Relaxed structures from a DFT study of HF adsorbed on Ir(211) precovered with 12.8 F per nm²

They can include metastable forms and reference structures, such as a clean host or a free molecule. Learned potentials proposed many of the starting structures, and made any amorphous part.

A slab (F14Ir72), relaxed in rev-vdW-DF2 with the first 36 atoms held:
86
Lattice="10.5678 0 0 -2.1136 10.3543 0 0 0 25" pbc="T T F"
Ir 9.511 0.863 6
Ir 7.397 2.589 6
Ir 5.284 4.314 6
Ir 3.17 6.04 6
Ir 1.057 7.766 6
Ir -1.057 9.492 6
Ir 3.523 0 6.788
Ir 1.409 1.726 6.788
Ir -0.705 3.451 6.788
Ir 7.75 5.177 6.788
Ir 5.636 6.903 6.788
Ir 3.523 8.629 6.788
Ir 5.988 0.863 7.575
Ir 3.875 2.589 7.575
Ir 1.761 4.314 7.575
Ir -0.352 6.04 7.575
Ir 8.102 7.766 7.575
Ir 5.988 9.492 7.575
Ir 0 0 8.363
Ir 8.454 1.726 8.363
Ir 6.341 3.451 8.363
Ir 4.227 5.177 8.363
Ir 2.114 6.903 8.363
Ir 0 8.629 8.363
Ir 2.466 0.863 9.151
Ir 0.352 2.589 9.151
Ir 8.806 4.314 9.151
Ir 6.693 6.04 9.151
Ir 4.579 7.766 9.151
Ir 2.466 9.492 9.151
Ir 7.045 0 9.938
Ir 4.932 1.726 9.938
Ir 2.818 3.451 9.938
Ir 0.705 5.177 9.938
Ir -1.409 6.903 9.938
Ir 7.045 8.629 9.938
Ir 9.488 0.858 10.708
Ir 7.378 2.565 10.742
Ir 5.283 4.291 10.708
Ir 3.166 6.025 10.686
Ir 1.049 7.757 10.676
Ir -1.071 9.485 10.686
Ir 1.393 1.701 11.511
Ir 9.863 3.438 11.51
Ir 7.736 5.174 11.51
Ir 5.615 6.882 11.511
Ir 3.504 8.61 11.503
Ir 1.394 10.332 11.503
Ir 3.869 2.56 12.313
Ir -0.342 6.052 12.281
Ir 5.961 9.48 12.313
Ir 5.984 0.858 12.38
Ir 1.777 4.307 12.354
Ir 8.092 7.78 12.354
Ir 4.225 5.156 13.033
Ir 2.115 6.885 13.009
Ir -0.018 8.627 13.009
Ir 8.434 10.348 13.032
Ir 8.512 1.782 13.068
Ir 6.384 3.52 13.068
Ir 2.44 0.818 13.797
Ir 0.385 2.588 13.805
Ir 8.856 4.376 13.782
Ir 6.685 6.072 13.805
Ir 4.54 7.732 13.797
Ir 2.423 9.44 13.801
Ir 4.789 1.608 14.633
Ir 2.919 3.446 14.587
Ir 0.728 5.317 14.583
Ir -1.278 6.954 14.583
Ir 7.02 8.726 14.587
Ir 4.845 10.192 14.633
F 8.215 1.449 15.111
F 6.117 3.162 15.111
F 1.997 0.333 15.608
F 8.575 4.031 15.646
F 4.154 7.201 15.608
F 1.962 8.875 15.591
F 0.145 2.299 15.689
F 6.45 5.779 15.689
F 2.253 4.908 15.911
F 8.585 8.367 15.911
F 5.817 0.654 16.181
F -0.305 6.099 16.227
F 3.662 2.543 16.251
F 5.986 9.274 16.251

A slab (F14Ir72), relaxed in rev-vdW-DF2 with the first 36 atoms held:
86
Lattice="10.5678 0 0 -2.1136 10.3543 0 0 0 25" pbc="T T F"
Ir 9.511 0.863 6
Ir 7.397 2.589 6
Ir 5.284 4.314 6
Ir 3.17 6.04 6
Ir 1.057 7.766 6
Ir -1.057 9.492 6
Ir 3.523 0 6.788
Ir 1.409 1.726 6.788
Ir -0.705 3.451 6.788
Ir 7.75 5.177 6.788
Ir 5.636 6.903 6.788
Ir 3.523 8.629 6.788
Ir 5.988 0.863 7.575
Ir 3.875 2.589 7.575
Ir 1.761 4.314 7.575
Ir -0.352 6.04 7.575
Ir 8.102 7.766 7.575
Ir 5.988 9.492 7.575
Ir 0 0 8.363
Ir 8.454 1.726 8.363
Ir 6.341 3.451 8.363
Ir 4.227 5.177 8.363
Ir 2.114 6.903 8.363
Ir 0 8.629 8.363
Ir 2.466 0.863 9.151
Ir 0.352 2.589 9.151
Ir 8.806 4.314 9.151
Ir 6.693 6.04 9.151
Ir 4.579 7.766 9.151
Ir 2.466 9.492 9.151
Ir 7.045 0 9.938
Ir 4.932 1.726 9.938
Ir 2.818 3.451 9.938
Ir 0.705 5.177 9.938
Ir -1.409 6.903 9.938
Ir 7.045 8.629 9.938
Ir 9.507 0.848 10.687
Ir 7.39 2.58 10.676
Ir 5.27 4.308 10.687
Ir 3.147 6.035 10.708
Ir 1.037 7.742 10.742
Ir -1.058 9.468 10.708
Ir 1.388 1.706 11.511
Ir 9.844 3.433 11.504
Ir 7.734 5.156 11.504
Ir 5.62 6.879 11.511
Ir 3.522 8.615 11.509
Ir 1.395 10.352 11.509
Ir 5.998 0.876 12.281
Ir 1.734 4.303 12.313
Ir 8.096 7.738 12.313
Ir 3.865 2.603 12.354
Ir -0.356 6.036 12.381
Ir 6.004 9.485 12.354
Ir 8.456 1.709 13.009
Ir 6.323 3.45 13.009
Ir 4.207 5.172 13.033
Ir 8.453 10.334 13.033
Ir 2.171 6.96 13.068
Ir 0.043 8.697 13.068
Ir 2.458 0.895 13.805
Ir 0.314 2.557 13.797
Ir 8.765 4.265 13.803
Ir 6.668 5.997 13.797
Ir 4.611 7.766 13.805
Ir 2.516 9.555 13.782
Ir 7.068 0.14 14.584
Ir 5.063 1.778 14.584
Ir 2.794 3.549 14.587
Ir 0.62 5.017 14.634
Ir 9.017 6.789 14.634
Ir 7.144 8.626 14.587
F 1.877 6.629 15.112
F -0.223 8.343 15.112
F -0.071 2.028 15.609
F 8.305 3.701 15.592
F 6.227 5.515 15.609
F 2.235 9.21 15.646
F 2.225 0.603 15.689
F 4.372 7.48 15.689
F 4.363 3.195 15.908
F 6.484 10.091 15.909
F 6.034 0.919 16.228
F -0.521 5.834 16.18
F 1.758 4.099 16.251
F 7.891 7.72 16.251

A slab (F14Ir72), relaxed in rev-vdW-DF2 with the first 36 atoms held:
86
Lattice="10.5678 0 0 -2.1136 10.3543 0 0 0 25" pbc="T T F"
Ir 9.511 0.863 6
Ir 7.397 2.589 6
Ir 5.284 4.314 6
Ir 3.17 6.04 6
Ir 1.057 7.766 6
Ir -1.057 9.492 6
Ir 3.523 0 6.788
Ir 1.409 1.726 6.788
Ir -0.705 3.451 6.788
Ir 7.75 5.177 6.788
Ir 5.636 6.903 6.788
Ir 3.523 8.629 6.788
Ir 5.988 0.863 7.575
Ir 3.875 2.589 7.575
Ir 1.761 4.314 7.575
Ir -0.352 6.04 7.575
Ir 8.102 7.766 7.575
Ir 5.988 9.492 7.575
Ir 0 0 8.363
Ir 8.454 1.726 8.363
Ir 6.341 3.451 8.363
Ir 4.227 5.177 8.363
Ir 2.114 6.903 8.363
Ir 0 8.629 8.363
Ir 2.466 0.863 9.151
Ir 0.352 2.589 9.151
Ir 8.806 4.314 9.151
Ir 6.693 6.04 9.151
Ir 4.579 7.766 9.151
Ir 2.466 9.492 9.151
Ir 7.045 0 9.938
Ir 4.932 1.726 9.938
Ir 2.818 3.451 9.938
Ir 0.705 5.177 9.938
Ir -1.409 6.903 9.938
Ir 7.045 8.629 9.938
Ir 9.51 0.837 10.714
Ir 7.393 2.572 10.678
Ir 5.271 4.305 10.684
Ir 3.141 6.034 10.71
Ir 1.037 7.747 10.737
Ir -1.075 9.464 10.735
Ir 3.515 0.002 11.507
Ir 1.403 1.717 11.513
Ir 9.843 3.426 11.505
Ir 7.742 5.147 11.471
Ir 5.613 6.892 11.473
Ir 3.514 8.611 11.511
Ir 6.004 0.859 12.293
Ir 3.879 2.612 12.344
Ir 1.738 4.317 12.31
Ir 8.12 7.766 12.342
Ir -0.381 6.038 12.365
Ir 6.002 9.477 12.359
Ir 8.443 1.711 13.028
Ir 6.327 3.448 13.013
Ir 4.227 5.176 13.047
Ir 0.046 0.055 13.059
Ir 2.152 6.948 13.063
Ir 0.062 8.701 13.067
Ir 6.661 5.986 13.738
Ir 2.509 0.929 13.804
Ir 0.324 2.604 13.8
Ir 8.742 4.268 13.799
Ir 4.604 7.72 13.798
Ir 2.509 9.534 13.787
Ir 7.071 0.074 14.587
Ir 5.086 1.786 14.572
Ir 2.8 3.575 14.584
Ir 0.603 5.059 14.608
Ir 8.987 6.722 14.634
Ir 6.959 8.457 14.616
F 1.848 6.656 15.112
F -0.262 8.311 15.079
F 8.278 10.018 15.091
F -0.04 2.166 15.636
F 8.22 3.733 15.596
F 4.297 7.241 15.648
F 2.284 0.635 15.687
F 2.251 9.21 15.66
F 4.365 3.205 15.911
F 5.92 9.515 16.148
F 6.085 1.035 16.21
F 1.801 4.146 16.244
F -0.528 5.798 16.204
F 7.877 7.521 16.255

A slab (F14Ir72), relaxed in rev-vdW-DF2 with the first 36 atoms held:
86
Lattice="10.5678 0 0 -2.1136 10.3543 0 0 0 25" pbc="T T F"
Ir 9.511 0.863 6
Ir 7.397 2.589 6
Ir 5.284 4.314 6
Ir 3.17 6.04 6
Ir 1.057 7.766 6
Ir -1.057 9.492 6
Ir 3.523 0 6.788
Ir 1.409 1.726 6.788
Ir -0.705 3.451 6.788
Ir 7.75 5.177 6.788
Ir 5.636 6.903 6.788
Ir 3.523 8.629 6.788
Ir 5.988 0.863 7.575
Ir 3.875 2.589 7.575
Ir 1.761 4.314 7.575
Ir -0.352 6.04 7.575
Ir 8.102 7.766 7.575
Ir 5.988 9.492 7.575
Ir 0 0 8.363
Ir 8.454 1.726 8.363
Ir 6.341 3.451 8.363
Ir 4.227 5.177 8.363
Ir 2.114 6.903 8.363
Ir 0 8.629 8.363
Ir 2.466 0.863 9.151
Ir 0.352 2.589 9.151
Ir 8.806 4.314 9.151
Ir 6.693 6.04 9.151
Ir 4.579 7.766 9.151
Ir 2.466 9.492 9.151
Ir 7.045 0 9.938
Ir 4.932 1.726 9.938
Ir 2.818 3.451 9.938
Ir 0.705 5.177 9.938
Ir -1.409 6.903 9.938
Ir 7.045 8.629 9.938
Ir 9.49 0.841 10.743
Ir 7.387 2.566 10.733
Ir 5.278 4.285 10.709
Ir 3.165 6.023 10.69
Ir 1.048 7.752 10.675
Ir -1.082 9.487 10.705
Ir 1.391 1.732 11.487
Ir 9.862 3.448 11.511
Ir 7.729 5.164 11.509
Ir 5.619 6.889 11.507
Ir 3.514 8.592 11.506
Ir 1.402 10.319 11.464
Ir 6.005 0.817 12.31
Ir 3.895 2.593 12.304
Ir -0.362 6.051 12.29
Ir 8.089 7.771 12.335
Ir 1.783 4.321 12.362
Ir 5.976 9.483 12.382
Ir 4.225 5.159 13.041
Ir 2.097 6.889 12.996
Ir -0.018 8.631 13.023
Ir 0.059 0.054 13.071
Ir 8.518 1.79 13.072
Ir 6.38 3.491 13.064
Ir 2.506 0.846 13.741
Ir 0.417 2.623 13.808
Ir 8.845 4.361 13.788
Ir 6.663 6.054 13.798
Ir 4.538 7.727 13.812
Ir 2.41 9.439 13.795
Ir 4.834 1.569 14.546
Ir 2.953 3.376 14.624
Ir 0.703 5.363 14.573
Ir -1.366 6.956 14.567
Ir 6.996 8.511 14.631
Ir 4.753 10.221 14.641
F 8.199 1.426 15.094
F 6.088 3.131 15.116
F 8.312 10.096 15.14
F 6.322 5.618 15.637
F 4.104 7.205 15.614
F 1.861 8.924 15.591
F 0.162 2.32 15.69
F 8.583 4.036 15.66
F 2.302 5.002 15.788
F 5.71 0.679 16.223
F -0.172 6.22 16.211
F 8.133 7.656 16.199
F 5.862 9.31 16.18
F 3.2 2.69 16.412

A slab (F15HIr72), relaxed in rev-vdW-DF2 with the first 36 atoms held:
88
Lattice="10.5678 0 0 -2.1136 10.3543 0 0 0 25" pbc="T T F"
Ir 9.511 0.863 6
Ir 7.397 2.589 6
Ir 5.284 4.314 6
Ir 3.17 6.04 6
Ir 1.057 7.766 6
Ir -1.057 9.492 6
Ir 3.523 0 6.788
Ir 1.409 1.726 6.788
Ir -0.705 3.451 6.788
Ir 7.75 5.177 6.788
Ir 5.636 6.903 6.788
Ir 3.523 8.629 6.788
Ir 5.988 0.863 7.575
Ir 3.875 2.589 7.575
Ir 1.761 4.314 7.575
Ir -0.352 6.04 7.575
Ir 8.102 7.766 7.575
Ir 5.988 9.492 7.575
Ir 0 0 8.363
Ir 8.454 1.726 8.363
Ir 6.341 3.451 8.363
Ir 4.227 5.177 8.363
Ir 2.114 6.903 8.363
Ir 0 8.629 8.363
Ir 2.466 0.863 9.151
Ir 0.352 2.589 9.151
Ir 8.806 4.314 9.151
Ir 6.693 6.04 9.151
Ir 4.579 7.766 9.151
Ir 2.466 9.492 9.151
Ir 7.045 0 9.938
Ir 4.932 1.726 9.938
Ir 2.818 3.451 9.938
Ir 0.705 5.177 9.938
Ir -1.409 6.903 9.938
Ir 7.045 8.629 9.938
Ir 9.486 0.86 10.709
Ir 7.378 2.568 10.737
Ir 5.271 4.295 10.728
Ir 3.165 6.011 10.71
Ir 1.053 7.749 10.687
Ir -1.068 9.483 10.675
Ir 1.39 1.697 11.493
Ir 9.852 3.451 11.505
Ir 7.745 5.173 11.506
Ir 5.612 6.888 11.509
Ir 3.504 8.617 11.503
Ir 1.397 10.32 11.502
Ir 3.891 2.538 12.292
Ir 1.769 4.309 12.308
Ir -0.336 6.052 12.346
Ir 8.089 7.78 12.291
Ir 5.974 9.496 12.337
Ir 5.976 0.856 12.378
Ir 2.113 6.883 13.039
Ir -0.016 8.615 12.992
Ir 8.436 10.348 13.02
Ir 8.505 1.781 13.061
Ir 6.396 3.52 13.066
Ir 4.258 5.211 13.063
Ir 2.424 0.816 13.792
Ir 0.39 2.582 13.794
Ir 8.852 4.364 13.801
Ir 6.728 6.09 13.786
Ir 4.544 7.776 13.799
Ir 2.423 9.452 13.808
Ir 2.763 3.332 14.538
Ir 4.758 1.601 14.634
Ir 0.831 5.133 14.614
Ir -1.403 7.078 14.571
Ir 7.089 8.682 14.571
Ir 4.864 10.225 14.627
F 8.224 1.487 15.114
F 6.08 3.159 15.094
F 3.997 4.877 15.142
F 1.926 0.255 15.58
F 4.21 7.353 15.643
F 1.997 8.933 15.612
F 8.57 4.066 15.681
F 6.465 5.772 15.659
F 0.249 6.78 15.764
F 0.041 2.202 15.899
F 5.839 0.67 16.183
F 3.567 2.434 16.225
F 8.287 7.929 16.211
F 6.035 9.401 16.197
H 0.275 3.136 16.327
F 0.697 4.351 16.494

A slab (F15HIr72), relaxed in rev-vdW-DF2 with the first 36 atoms held:
88
Lattice="10.5678 0 0 -2.1136 10.3543 0 0 0 25" pbc="T T F"
Ir 9.511 0.863 6
Ir 7.397 2.589 6
Ir 5.284 4.314 6
Ir 3.17 6.04 6
Ir 1.057 7.766 6
Ir -1.057 9.492 6
Ir 3.523 0 6.788
Ir 1.409 1.726 6.788
Ir -0.705 3.451 6.788
Ir 7.75 5.177 6.788
Ir 5.636 6.903 6.788
Ir 3.523 8.629 6.788
Ir 5.988 0.863 7.575
Ir 3.875 2.589 7.575
Ir 1.761 4.314 7.575
Ir -0.352 6.04 7.575
Ir 8.102 7.766 7.575
Ir 5.988 9.492 7.575
Ir 0 0 8.363
Ir 8.454 1.726 8.363
Ir 6.341 3.451 8.363
Ir 4.227 5.177 8.363
Ir 2.114 6.903 8.363
Ir 0 8.629 8.363
Ir 2.466 0.863 9.151
Ir 0.352 2.589 9.151
Ir 8.806 4.314 9.151
Ir 6.693 6.04 9.151
Ir 4.579 7.766 9.151
Ir 2.466 9.492 9.151
Ir 7.045 0 9.938
Ir 4.932 1.726 9.938
Ir 2.818 3.451 9.938
Ir 0.705 5.177 9.938
Ir -1.409 6.903 9.938
Ir 7.045 8.629 9.938
Ir 9.497 0.856 10.685
Ir 7.374 2.584 10.706
Ir 5.263 4.29 10.743
Ir 3.169 6.018 10.709
Ir 1.053 7.75 10.689
Ir -1.063 9.482 10.675
Ir 1.397 1.705 11.502
Ir 9.848 3.429 11.51
Ir 7.751 5.163 11.509
Ir 5.623 6.899 11.508
Ir 3.501 8.608 11.509
Ir 1.391 10.337 11.503
Ir 5.961 0.854 12.309
Ir 1.756 4.286 12.313
Ir 8.112 7.779 12.279
Ir 5.982 9.513 12.349
Ir 3.872 2.588 12.388
Ir -0.335 6.036 12.361
Ir 8.433 1.723 13.03
Ir 2.114 6.881 13.039
Ir 0.002 8.612 13.011
Ir 8.44 10.353 13.007
Ir 6.399 3.51 13.068
Ir 4.27 5.248 13.07
Ir 2.425 0.811 13.801
Ir 0.322 2.538 13.791
Ir 8.84 4.314 13.806
Ir 6.741 6.102 13.78
Ir 4.576 7.801 13.803
Ir 2.431 9.459 13.794
Ir 7.022 0.103 14.583
Ir 4.854 1.56 14.633
Ir 2.66 3.335 14.645
Ir 0.811 5.162 14.597
Ir -1.398 7.049 14.585
Ir 7.176 8.685 14.578
F 6.104 3.177 15.111
F 4 4.895 15.111
F 1.969 0.249 15.592
F -0.139 2.031 15.591
F 6.459 5.754 15.643
F 2.054 8.931 15.61
F 8.599 4.023 15.687
F 4.425 7.578 15.741
F 0.085 6.593 15.911
F 6.471 10.099 15.902
F 5.988 0.645 16.25
F 3.714 2.384 16.169
F 1.495 4.159 16.235
F 8.139 7.833 16.226
H 3.211 6.977 16.772
F 2.521 6.488 17.195

A slab (F15HIr72), relaxed in rev-vdW-DF2 with the first 36 atoms held:
88
Lattice="10.5678 0 0 -2.1136 10.3543 0 0 0 25" pbc="T T F"
Ir 9.511 0.863 6
Ir 7.397 2.589 6
Ir 5.284 4.314 6
Ir 3.17 6.04 6
Ir 1.057 7.766 6
Ir -1.057 9.492 6
Ir 3.523 0 6.788
Ir 1.409 1.726 6.788
Ir -0.705 3.451 6.788
Ir 7.75 5.177 6.788
Ir 5.636 6.903 6.788
Ir 3.523 8.629 6.788
Ir 5.988 0.863 7.575
Ir 3.875 2.589 7.575
Ir 1.761 4.314 7.575
Ir -0.352 6.04 7.575
Ir 8.102 7.766 7.575
Ir 5.988 9.492 7.575
Ir 0 0 8.363
Ir 8.454 1.726 8.363
Ir 6.341 3.451 8.363
Ir 4.227 5.177 8.363
Ir 2.114 6.903 8.363
Ir 0 8.629 8.363
Ir 2.466 0.863 9.151
Ir 0.352 2.589 9.151
Ir 8.806 4.314 9.151
Ir 6.693 6.04 9.151
Ir 4.579 7.766 9.151
Ir 2.466 9.492 9.151
Ir 7.045 0 9.938
Ir 4.932 1.726 9.938
Ir 2.818 3.451 9.938
Ir 0.705 5.177 9.938
Ir -1.409 6.903 9.938
Ir 7.045 8.629 9.938
Ir 9.487 0.858 10.706
Ir 7.38 2.565 10.74
Ir 5.283 4.29 10.709
Ir 3.167 6.026 10.675
Ir 1.044 7.753 10.689
Ir -1.069 9.482 10.684
Ir 1.395 1.692 11.51
Ir 9.857 3.442 11.505
Ir 7.751 5.178 11.508
Ir 5.612 6.882 11.504
Ir 3.499 8.61 11.501
Ir 1.398 10.335 11.507
Ir 3.877 2.568 12.345
Ir 1.775 4.29 12.29
Ir -0.331 6.061 12.345
Ir 8.084 7.77 12.325
Ir 5.951 9.486 12.305
Ir 5.987 0.862 12.383
Ir 4.217 5.157 13.022
Ir 2.121 6.885 12.999
Ir -0.03 8.627 13.026
Ir 8.429 10.339 13.015
Ir 8.515 1.784 13.065
Ir 6.394 3.523 13.064
Ir 2.44 0.814 13.799
Ir 0.38 2.6 13.789
Ir 8.863 4.389 13.812
Ir 6.68 6.067 13.787
Ir 4.55 7.74 13.793
Ir 2.432 9.448 13.801
Ir 4.792 1.613 14.633
Ir 2.843 3.491 14.568
Ir 0.883 5.194 14.566
Ir -1.418 6.998 14.644
Ir 7.01 8.698 14.571
Ir 4.865 10.188 14.633
F 8.229 1.446 15.112
F 6.141 3.143 15.1
F 2.039 0.382 15.628
F 6.267 5.667 15.625
F 4.111 7.191 15.59
F 2.011 8.942 15.608
F 0.101 2.238 15.656
F 8.565 4.011 15.784
F 0.388 6.791 15.754
F 8.656 8.703 15.828
F 5.837 0.665 16.18
F 3.76 2.594 16.198
F 1.799 4.457 16.23
F 5.958 9.232 16.245
H 8.507 5.164 16.379
F 8.602 6.186 16.588

A slab (F15HIr72), relaxed in rev-vdW-DF2 with the first 36 atoms held:
88
Lattice="10.5678 0 0 -2.1136 10.3543 0 0 0 25" pbc="T T F"
Ir 9.511 0.863 6
Ir 7.397 2.589 6
Ir 5.284 4.314 6
Ir 3.17 6.04 6
Ir 1.057 7.766 6
Ir -1.057 9.492 6
Ir 3.523 0 6.788
Ir 1.409 1.726 6.788
Ir -0.705 3.451 6.788
Ir 7.75 5.177 6.788
Ir 5.636 6.903 6.788
Ir 3.523 8.629 6.788
Ir 5.988 0.863 7.575
Ir 3.875 2.589 7.575
Ir 1.761 4.314 7.575
Ir -0.352 6.04 7.575
Ir 8.102 7.766 7.575
Ir 5.988 9.492 7.575
Ir 0 0 8.363
Ir 8.454 1.726 8.363
Ir 6.341 3.451 8.363
Ir 4.227 5.177 8.363
Ir 2.114 6.903 8.363
Ir 0 8.629 8.363
Ir 2.466 0.863 9.151
Ir 0.352 2.589 9.151
Ir 8.806 4.314 9.151
Ir 6.693 6.04 9.151
Ir 4.579 7.766 9.151
Ir 2.466 9.492 9.151
Ir 7.045 0 9.938
Ir 4.932 1.726 9.938
Ir 2.818 3.451 9.938
Ir 0.705 5.177 9.938
Ir -1.409 6.903 9.938
Ir 7.045 8.629 9.938
Ir 9.511 0.841 10.713
Ir 7.393 2.576 10.674
Ir 5.267 4.306 10.689
Ir 3.143 6.036 10.712
Ir 1.037 7.742 10.737
Ir -1.064 9.475 10.728
Ir 1.405 1.723 11.515
Ir 9.846 3.427 11.499
Ir 7.719 5.158 11.489
Ir 5.611 6.885 11.499
Ir 3.51 8.602 11.516
Ir 1.4 10.35 11.508
Ir 6.001 0.855 12.283
Ir 1.751 4.305 12.316
Ir -0.391 6.055 12.302
Ir 8.066 7.762 12.289
Ir 3.883 2.607 12.352
Ir 5.992 9.491 12.359
Ir 8.443 1.721 13.029
Ir 6.342 3.437 12.992
Ir 4.194 5.167 13.035
Ir 0.042 0.058 13.056
Ir 2.133 6.926 13.094
Ir 0.059 8.697 13.076
Ir 2.5 0.919 13.808
Ir 0.336 2.63 13.803
Ir 8.767 4.305 13.795
Ir 6.671 5.993 13.791
Ir 4.597 7.732 13.805
Ir 2.507 9.54 13.788
Ir 9.05 6.791 14.548
Ir 7.064 0.072 14.59
Ir 5.113 1.768 14.565
Ir 2.772 3.561 14.627
Ir 0.569 5.118 14.562
Ir 6.977 8.479 14.619
F -0.213 8.287 15.126
F 8.293 10.023 15.096
F 1.843 6.619 15.187
F -0.074 2.154 15.625
F 6.26 5.464 15.601
F 2.263 0.569 15.674
F 4.608 3.358 15.714
F 4.259 7.329 15.653
F 2.249 9.214 15.661
F 8.459 3.847 15.889
F 6.085 1.036 16.227
F 7.997 7.477 16.205
F 5.943 9.54 16.151
H 9.373 4.223 16.316
F 2.234 3.457 16.439
F -0.091 4.832 16.484

A slab (F15HIr72), relaxed in rev-vdW-DF2 with the first 36 atoms held:
88
Lattice="10.5678 0 0 -2.1136 10.3543 0 0 0 25" pbc="T T F"
Ir 9.511 0.863 6
Ir 7.397 2.589 6
Ir 5.284 4.314 6
Ir 3.17 6.04 6
Ir 1.057 7.766 6
Ir -1.057 9.492 6
Ir 3.523 0 6.788
Ir 1.409 1.726 6.788
Ir -0.705 3.451 6.788
Ir 7.75 5.177 6.788
Ir 5.636 6.903 6.788
Ir 3.523 8.629 6.788
Ir 5.988 0.863 7.575
Ir 3.875 2.589 7.575
Ir 1.761 4.314 7.575
Ir -0.352 6.04 7.575
Ir 8.102 7.766 7.575
Ir 5.988 9.492 7.575
Ir 0 0 8.363
Ir 8.454 1.726 8.363
Ir 6.341 3.451 8.363
Ir 4.227 5.177 8.363
Ir 2.114 6.903 8.363
Ir 0 8.629 8.363
Ir 2.466 0.863 9.151
Ir 0.352 2.589 9.151
Ir 8.806 4.314 9.151
Ir 6.693 6.04 9.151
Ir 4.579 7.766 9.151
Ir 2.466 9.492 9.151
Ir 7.045 0 9.938
Ir 4.932 1.726 9.938
Ir 2.818 3.451 9.938
Ir 0.705 5.177 9.938
Ir -1.409 6.903 9.938
Ir 7.045 8.629 9.938
Ir 9.51 0.84 10.707
Ir 7.394 2.573 10.688
Ir 5.276 4.305 10.676
Ir 3.156 6.033 10.686
Ir 1.034 7.76 10.708
Ir -1.076 9.468 10.741
Ir 1.396 1.724 11.51
Ir 9.843 3.431 11.511
Ir 7.731 5.159 11.501
Ir 5.621 6.882 11.502
Ir 3.506 8.605 11.511
Ir 1.41 10.341 11.51
Ir 3.884 2.601 12.28
Ir -0.377 6.031 12.311
Ir 5.984 9.463 12.309
Ir 6.005 0.858 12.36
Ir 1.751 4.33 12.354
Ir 8.1 7.763 12.381
Ir 8.453 1.706 13.034
Ir 6.342 3.435 13.012
Ir 4.211 5.176 13.009
Ir 2.095 6.897 13.032
Ir 0.044 0.07 13.068
Ir 0.059 8.686 13.067
Ir 2.514 0.923 13.781
Ir 0.344 2.622 13.805
Ir 8.768 4.283 13.797
Ir 6.654 5.992 13.796
Ir 4.554 7.721 13.795
Ir 2.499 9.492 13.806
Ir 4.946 1.874 14.588
Ir 2.951 3.503 14.585
Ir 0.678 5.276 14.587
Ir 9.077 6.739 14.633
Ir 6.901 8.514 14.634
Ir 5.042 10.338 14.586
F -0.236 8.351 15.11
F 8.232 10.066 15.11
F 2.228 0.573 15.642
F 8.385 3.755 15.636
F 6.2 5.439 15.593
F 4.111 7.234 15.604
F 0.106 2.328 15.687
F 2.257 9.2 15.687
F 6.471 1.426 15.893
F 2.246 4.924 15.901
F 3.9 2.64 16.224
F 7.937 7.558 16.173
F -0.357 5.823 16.252
F 5.782 9.437 16.252
H 7.155 3.831 17.042
F 6.538 3.555 17.697

A slab (F14Ir72), relaxed in rev-vdW-DF2 with the first 36 atoms held:
86
Lattice="10.5678 0 0 -2.1136 10.3543 0 0 0 25" pbc="T T F"
Ir 9.511 0.863 6
Ir 7.397 2.589 6
Ir 5.284 4.314 6
Ir 3.17 6.04 6
Ir 1.057 7.766 6
Ir -1.057 9.492 6
Ir 3.523 0 6.788
Ir 1.409 1.726 6.788
Ir -0.705 3.451 6.788
Ir 7.75 5.177 6.788
Ir 5.636 6.903 6.788
Ir 3.523 8.629 6.788
Ir 5.988 0.863 7.575
Ir 3.875 2.589 7.575
Ir 1.761 4.314 7.575
Ir -0.352 6.04 7.575
Ir 8.102 7.766 7.575
Ir 5.988 9.492 7.575
Ir 0 0 8.363
Ir 8.454 1.726 8.363
Ir 6.341 3.451 8.363
Ir 4.227 5.177 8.363
Ir 2.114 6.903 8.363
Ir 0 8.629 8.363
Ir 2.466 0.863 9.151
Ir 0.352 2.589 9.151
Ir 8.806 4.314 9.151
Ir 6.693 6.04 9.151
Ir 4.579 7.766 9.151
Ir 2.466 9.492 9.151
Ir 7.045 0 9.938
Ir 4.932 1.726 9.938
Ir 2.818 3.451 9.938
Ir 0.705 5.177 9.938
Ir -1.409 6.903 9.938
Ir 7.045 8.629 9.938
Ir 9.486 0.859 10.705
Ir 7.376 2.567 10.743
Ir 5.273 4.292 10.733
Ir 3.165 6.011 10.708
Ir 1.051 7.749 10.69
Ir -1.066 9.478 10.675
Ir 1.402 1.691 11.464
Ir 9.845 3.458 11.487
Ir 7.749 5.174 11.511
Ir 5.615 6.89 11.509
Ir 3.505 8.615 11.507
Ir 1.4 10.318 11.506
Ir 3.89 2.543 12.311
Ir 1.782 4.319 12.304
Ir 8.092 7.776 12.29
Ir 5.975 9.498 12.336
Ir 5.975 0.855 12.381
Ir -0.331 6.047 12.362
Ir 10.55 0.003 13.023
Ir 2.11 6.886 13.041
Ir -0.018 8.615 12.996
Ir 8.513 1.78 13.071
Ir 6.404 3.515 13.072
Ir 4.267 5.218 13.064
Ir 0.392 2.571 13.741
Ir 2.409 0.81 13.795
Ir 8.872 4.351 13.809
Ir 6.729 6.086 13.788
Ir 4.549 7.78 13.799
Ir 2.424 9.452 13.813
Ir 2.72 3.294 14.547
Ir 4.753 1.592 14.641
Ir 0.841 5.103 14.623
Ir -1.412 7.09 14.573
Ir 7.09 8.682 14.567
Ir 4.88 10.238 14.63
F 8.311 1.468 15.139
F 6.086 3.151 15.094
F 3.973 4.858 15.115
F 1.859 0.299 15.591
F 4.21 7.345 15.638
F 1.986 8.927 15.613
F 8.622 4.048 15.692
F 6.469 5.762 15.66
F 0.175 6.713 15.797
F 5.858 0.679 16.181
F 3.598 2.405 16.223
F 8.283 7.943 16.212
F 6.022 9.386 16.197
F 1.114 4.415 16.407
